Relaxed structures: P63/mmc NiAs(10-10) on Fm-3m TaN(100)

6 cells of NiAs(10-10) on 11 of TaN(100), with [1-210] along [01-3]; the film is strained by +2.7% and −4.3% in the plane and +1.2% along its normal. The learned potential PET-MAD placed the film on the substrate, for up to three pairs of terminations. DFT then relaxed up to 6 Å on each side of the interface, with the rest of the substrate held and the rest of the film rigid, and the same atoms of each slab alone.

The interface (48 As, 66 N, 48 Ni and 66 Ta atoms), relaxed in r2SCAN+rVV10:
228
Lattice="3.1032 6.2063 0 -12.4126 9.3095 0 0 0 38.4" pbc="T T F"
N -3.381 3.003 6.616
N -0.277 3.003 6.616
N -6.484 6.106 6.616
N -3.381 6.106 6.616
N -0.277 6.106 6.616
N 2.826 6.106 6.616
N -9.587 9.209 6.616
N -6.484 9.209 6.616
N -3.381 9.209 6.616
N -9.587 12.312 6.616
N -6.484 12.312 6.616
Ta -1.831 1.448 6.977
Ta -4.934 4.551 6.977
Ta -1.831 4.551 6.977
Ta 1.273 4.551 6.977
Ta -8.037 7.654 6.977
Ta -4.934 7.654 6.977
Ta -1.831 7.654 6.977
Ta -11.14 10.757 6.977
Ta -8.037 10.757 6.977
Ta -4.934 10.757 6.977
Ta -8.037 13.86 6.977
Ta -3.341 3.025 8.902
Ta -0.238 3.025 8.902
Ta -6.444 6.128 8.902
Ta -3.341 6.128 8.902
Ta -0.238 6.128 8.902
Ta 2.865 6.128 8.902
Ta -9.547 9.231 8.902
Ta -6.444 9.231 8.902
Ta -3.341 9.231 8.902
Ta -9.547 12.334 8.902
Ta -6.444 12.334 8.902
N -1.789 1.476 9.154
N -4.892 4.58 9.154
N -1.789 4.58 9.154
N 1.314 4.58 9.154
N -7.995 7.683 9.154
N -4.892 7.683 9.154
N -1.789 7.683 9.154
N -11.098 10.786 9.154
N -7.995 10.786 9.154
N -4.892 10.786 9.154
N -7.995 13.889 9.154
N -3.404 3.011 11.157
N -0.301 3.011 11.157
N -6.507 6.114 11.157
N -3.404 6.114 11.157
N -0.301 6.114 11.157
N 2.802 6.114 11.157
N -9.61 9.217 11.157
N -6.507 9.217 11.157
N -3.404 9.217 11.157
N -9.61 12.32 11.157
N -6.507 12.32 11.157
Ta -1.844 1.462 11.368
Ta -4.947 4.565 11.368
Ta -1.844 4.565 11.368
Ta 1.259 4.565 11.368
Ta -8.05 7.668 11.368
Ta -4.947 7.668 11.368
Ta -1.844 7.668 11.368
Ta -11.154 10.771 11.368
Ta -8.05 10.771 11.368
Ta -4.947 10.771 11.368
Ta -8.05 13.874 11.368
Ta -3.124 3.229 13.342
Ta -0.015 3.27 13.332
Ta -6.231 6.352 13.347
Ta -3.138 6.36 13.336
Ta -0.033 6.359 13.343
Ta -9.323 9.431 13.348
Ta -6.203 9.425 13.336
Ta -9.335 12.529 13.337
Ta -6.231 12.56 13.339
Ta -0.024 0.134 13.35
Ta -3.122 9.435 13.353
N -1.564 1.678 13.615
N -4.692 4.791 13.603
N -1.594 4.797 13.622
N 1.526 4.804 13.606
N -7.781 7.89 13.641
N -1.589 7.886 13.645
N -10.894 10.984 13.603
N -7.773 10.977 13.615
N -4.677 10.994 13.611
N -7.802 14.099 13.618
N -4.681 7.886 13.657
N -0.077 0.097 15.649
N -3.199 3.066 15.557
N -0.099 3.322 15.578
N -3.217 6.289 15.577
N -6.25 9.367 15.579
N -9.372 12.351 15.582
N -6.296 12.617 15.575
N -6.273 6.239 15.708
N -0.03 6.267 15.707
N -9.44 9.42 15.709
N -3.194 9.448 15.708
Ta -1.573 1.721 15.844
Ta -4.613 4.67 15.819
Ta -1.744 4.693 15.834
Ta 1.573 4.66 15.823
Ta -11.063 11.008 15.834
Ta -7.748 10.955 15.841
Ta -4.893 10.986 15.807
Ta -7.922 13.97 15.844
Ta -4.731 7.83 15.898
Ta -1.685 7.772 15.88
Ta -7.804 7.888 15.885
Ta -0.141 6.376 17.825
Ta -9.279 9.37 17.832
Ta -0.043 3.022 17.868
Ta -3.198 3.383 17.899
N -4.794 4.854 17.92
N 1.453 4.888 17.894
Ta -6.283 6.439 17.901
Ta -3.094 6.423 17.945
Ta -3.152 9.279 17.913
N -10.886 10.832 17.91
N -4.647 10.865 17.906
Ta -6.251 12.327 17.902
Ta -9.408 12.685 17.863
N -1.584 1.548 17.974
N -1.54 4.77 18.015
Ta -6.367 9.287 17.962
N -7.858 14.178 17.95
N -7.939 7.743 18.087
N -1.514 7.967 18.075
N -7.886 10.97 18.052
N -4.721 7.871 18.174
Ta -0.055 0.1 18.665
As 0.336 1.855 20.472
As -3.793 3.633 20.468
As -2.511 6.763 20.498
As -6.934 8.961 20.511
As -5.636 12.084 20.471
As -9.775 13.862 20.465
Ni 0.462 3.903 21.435
Ni 1.786 6.591 21.354
Ni -6.696 6.802 21.377
Ni -2.742 8.925 21.358
Ni -11.222 9.125 21.351
Ni -9.895 11.82 21.447
Ni -4.328 5.693 21.568
Ni -0.492 7.807 21.595
Ni -8.954 7.906 21.601
Ni -5.109 10.022 21.573
Ni -1.975 4.742 21.65
Ni -7.459 10.981 21.657
As -4.715 7.857 22.339
As -1.606 2.588 22.401
As -7.843 13.132 22.403
As -6.27 4.757 22.457
As -0.081 5.784 22.555
As -9.355 9.934 22.555
As -0.065 0.101 23.438
As 1.481 3.205 23.501
As -7.752 7.309 23.508
As -1.693 8.41 23.502
As -3.167 5.256 23.57
As -6.271 10.46 23.574
Ni -0.465 2.162 24.524
Ni -3.579 7.335 24.547
Ni -5.863 8.381 24.549
Ni -8.98 13.555 24.524
Ni -2.806 3.18 24.58
Ni -5.111 4.26 24.57
Ni 1.102 5.273 24.59
Ni -1.237 6.339 24.598
Ni -8.205 9.38 24.601
Ni -10.545 10.446 24.587
Ni -4.33 11.459 24.572
Ni -6.638 12.535 24.583
As -0.843 4.239 25.641
As -5.497 6.307 25.641
As 0.709 7.342 25.641
As -10.152 8.376 25.641
As -3.946 9.411 25.641
As -8.601 11.479 25.641
As 0.709 1.652 26.626
As -3.946 3.72 26.626
As 2.261 4.755 26.626
As -2.394 6.824 26.626
As -7.049 8.892 26.626
As -5.497 11.996 26.626
Ni 0.328 3.718 27.697
Ni -2.013 4.759 27.698
Ni -4.327 5.787 27.697
Ni -6.668 6.828 27.698
Ni 1.879 6.822 27.697
Ni -8.982 7.856 27.697
Ni -0.461 7.862 27.698
Ni -11.322 8.896 27.698
Ni -2.775 8.89 27.697
Ni -5.116 9.931 27.698
Ni -7.43 10.959 27.697
Ni -9.771 12 27.698
As -1.619 2.687 28.707
As -6.274 4.756 28.707
As -0.067 5.79 28.707
As -4.722 7.859 28.707
As -9.377 9.928 28.707
As -7.825 13.031 28.707
As -0.067 0.098 29.833
As 1.484 3.201 29.833
As -3.171 5.27 29.833
As -7.825 7.339 29.833
As -1.619 8.373 29.833
As -6.274 10.442 29.833
Ni -0.484 2.214 30.682
Ni -2.752 3.156 30.686
Ni -5.139 4.283 30.682
Ni 1.067 5.317 30.682
Ni -1.201 6.259 30.686
Ni -3.588 7.386 30.682
Ni -5.855 8.328 30.686
Ni -8.242 9.455 30.682
Ni -10.51 10.397 30.686
Ni -4.304 11.431 30.686
Ni -6.691 12.558 30.682
Ni -8.959 13.5 30.686
As -0.843 4.237 31.805
As -5.498 6.305 31.805
As 0.709 7.34 31.805
As -10.152 8.374 31.805
As -3.946 9.409 31.805
As -8.601 11.477 31.805

The slab of Fm-3m TaN(100) alone (66 N and 66 Ta atoms), relaxed in r2SCAN+rVV10:
132
Lattice="3.1032 6.2063 0 -12.4126 9.3095 0 0 0 25.6" pbc="T T F"
N -3.381 3.003 7.03
N -0.277 3.003 7.03
N -6.484 6.106 7.03
N -3.381 6.106 7.03
N -0.277 6.106 7.03
N 2.826 6.106 7.03
N -9.587 9.209 7.03
N -6.484 9.209 7.03
N -3.381 9.209 7.03
N -9.587 12.312 7.03
N -6.484 12.312 7.03
Ta -1.831 1.448 7.391
Ta -4.934 4.551 7.391
Ta -1.831 4.551 7.391
Ta 1.273 4.551 7.391
Ta -8.037 7.654 7.391
Ta -4.934 7.654 7.391
Ta -1.831 7.654 7.391
Ta -11.14 10.757 7.391
Ta -8.037 10.757 7.391
Ta -4.934 10.757 7.391
Ta -8.037 13.86 7.391
Ta -3.341 3.025 9.316
Ta -0.238 3.025 9.316
Ta -6.444 6.128 9.316
Ta -3.341 6.128 9.316
Ta -0.238 6.128 9.316
Ta 2.865 6.128 9.316
Ta -9.547 9.231 9.316
Ta -6.444 9.231 9.316
Ta -3.341 9.231 9.316
Ta -9.547 12.334 9.316
Ta -6.444 12.334 9.316
N -1.789 1.476 9.567
N -4.892 4.58 9.567
N -1.789 4.58 9.567
N 1.314 4.58 9.567
N -7.995 7.683 9.567
N -4.892 7.683 9.567
N -1.789 7.683 9.567
N -11.098 10.786 9.567
N -7.995 10.786 9.567
N -4.892 10.786 9.567
N -7.995 13.889 9.567
N -3.404 3.011 11.571
N -0.301 3.011 11.571
N -6.507 6.114 11.571
N -3.404 6.114 11.571
N -0.301 6.114 11.571
N 2.802 6.114 11.571
N -9.61 9.217 11.571
N -6.507 9.217 11.571
N -3.404 9.217 11.571
N -9.61 12.32 11.571
N -6.507 12.32 11.571
Ta -1.844 1.462 11.782
Ta -4.947 4.565 11.782
Ta -1.844 4.565 11.782
Ta 1.259 4.565 11.782
Ta -8.05 7.668 11.782
Ta -4.947 7.668 11.782
Ta -1.844 7.668 11.782
Ta -11.154 10.771 11.782
Ta -8.05 10.771 11.782
Ta -4.947 10.771 11.782
Ta -8.05 13.874 11.782
Ta 0.034 0.082 13.739
Ta -3.068 3.177 13.741
Ta 0.037 3.187 13.742
Ta -6.171 6.284 13.744
Ta -3.07 6.292 13.74
Ta 0.037 6.283 13.745
Ta -9.274 9.393 13.744
Ta -6.172 9.39 13.74
Ta -3.067 9.394 13.744
Ta -9.273 12.487 13.743
Ta -6.172 12.501 13.74
N -1.526 1.629 14.049
N -4.628 4.732 14.05
N -1.53 4.73 14.047
N -4.63 7.836 14.048
N -4.634 10.938 14.05
N -7.736 14.043 14.048
N 1.579 4.73 14.053
N -7.733 7.835 14.054
N -1.528 7.833 14.054
N -10.838 10.936 14.054
N -7.729 10.939 14.05
N -3.156 3.127 16.027
N -0.051 3.15 16.034
N -6.256 6.233 16.032
N -0.05 6.237 16.035
N 3.049 6.244 16.025
N -3.159 6.252 16.027
N -9.358 9.347 16.036
N -6.261 9.34 16.025
N -3.155 9.356 16.034
N -9.36 12.434 16.03
N -6.261 12.463 16.028
Ta -1.599 1.588 16.247
Ta -4.694 4.691 16.249
Ta -1.622 4.688 16.246
Ta -4.711 7.797 16.246
Ta -7.795 10.898 16.249
Ta -4.727 10.896 16.248
Ta -7.824 14.001 16.247
Ta 1.512 4.688 16.252
Ta -7.807 7.79 16.253
Ta -1.61 7.79 16.252
Ta -10.925 10.89 16.253
Ta -0.014 0.051 18.181
Ta -3.126 3.142 18.179
Ta 0 3.158 18.182
Ta -6.227 6.251 18.18
Ta -3.107 6.256 18.18
Ta -0.018 6.256 18.181
Ta -9.319 9.363 18.182
Ta -6.225 9.351 18.18
Ta -3.106 9.356 18.181
Ta -9.337 12.455 18.18
Ta -6.208 12.464 18.181
N -1.564 1.604 18.562
N -4.666 4.709 18.567
N -1.567 4.694 18.561
N 1.538 4.711 18.578
N -7.773 7.808 18.581
N -4.668 7.803 18.559
N -1.566 7.802 18.586
N -10.877 10.903 18.581
N -7.77 10.917 18.565
N -4.667 10.898 18.568
N -7.772 14.008 18.556

The strained slab of P63/mmc NiAs(10-10) alone (48 As and 48 Ni atoms), relaxed in r2SCAN+rVV10:
96
Lattice="3.1032 6.2063 0 -12.4126 9.3095 0 0 0 25.6" pbc="T T F"
As -5.762 11.883 7.052
As 0.245 1.634 7.179
As -4.409 3.714 7.177
As -2.234 6.532 7.18
As -9.996 13.773 7.16
As -7.105 8.699 7.253
Ni 0.353 3.807 8.278
Ni -2.344 4.36 8.287
Ni -4.292 5.879 8.28
Ni 1.617 6.361 8.304
Ni -6.964 6.533 8.296
Ni -9.194 7.605 8.311
Ni -0.51 8.015 8.313
Ni -3.024 8.445 8.306
Ni -11.411 8.996 8.283
Ni -5.153 10.019 8.31
Ni -7.532 10.791 8.305
Ni -10.097 11.64 8.257
As -8.165 12.933 9.042
As -1.49 2.404 9.098
As -0.501 5.763 9.098
As -5.136 7.829 9.116
As -3.051 10.711 9.072
As -9.384 9.7 9.212
As 1.345 3.059 10.276
As -3.324 5.12 10.286
As 2.877 6.138 10.279
As -8.03 7.152 10.287
As -1.77 8.226 10.287
As -6.395 10.33 10.286
Ni -0.595 2.011 11.313
Ni -2.928 3.048 11.302
Ni -5.265 4.087 11.312
Ni 0.939 5.118 11.312
Ni -1.389 6.157 11.324
Ni -3.728 7.2 11.275
Ni -6.056 8.225 11.301
Ni -8.351 9.252 11.327
Ni -10.676 10.279 11.268
Ni -9.129 13.387 11.298
Ni -4.471 11.334 11.353
Ni -6.832 12.352 11.362
As -0.996 4.085 12.369
As -5.65 6.154 12.369
As 0.556 7.188 12.369
As -10.305 8.222 12.369
As -4.099 9.257 12.369
As -8.754 11.325 12.369
As 0.556 1.498 13.354
As -4.099 3.567 13.354
As 2.108 4.601 13.354
As -2.547 6.67 13.354
As -7.202 8.739 13.354
As -5.65 11.842 13.354
Ni 0.175 3.565 14.424
Ni -2.166 4.605 14.425
Ni -4.48 5.633 14.424
Ni -6.821 6.674 14.425
Ni 1.726 6.668 14.424
Ni -9.135 7.702 14.424
Ni -0.614 7.708 14.425
Ni -11.475 8.743 14.425
Ni -2.929 8.737 14.424
Ni -5.269 9.777 14.425
Ni -7.583 10.805 14.424
Ni -9.924 11.846 14.425
As -1.772 2.534 15.435
As -0.22 5.637 15.435
As -4.875 7.705 15.435
As -9.53 9.774 15.435
As -3.324 10.809 15.435
As -7.978 12.877 15.435
As 1.331 3.047 16.56
As -3.324 5.116 16.56
As 2.883 6.151 16.56
As -7.978 7.185 16.56
As -1.772 8.219 16.56
As -6.427 10.288 16.56
Ni -0.638 2.06 17.41
Ni -2.905 3.002 17.414
Ni -5.292 4.129 17.41
Ni 0.914 5.163 17.41
Ni -1.354 6.106 17.414
Ni -3.741 7.232 17.41
Ni -6.009 8.174 17.414
Ni -8.395 9.301 17.41
Ni -10.663 10.243 17.414
Ni -4.457 11.278 17.414
Ni -6.844 12.404 17.41
Ni -9.112 13.346 17.414
As -0.996 4.083 18.533
As -5.651 6.151 18.533
As 0.556 7.186 18.533
As -10.306 8.22 18.533
As -4.099 9.255 18.533
As -8.754 11.323 18.533
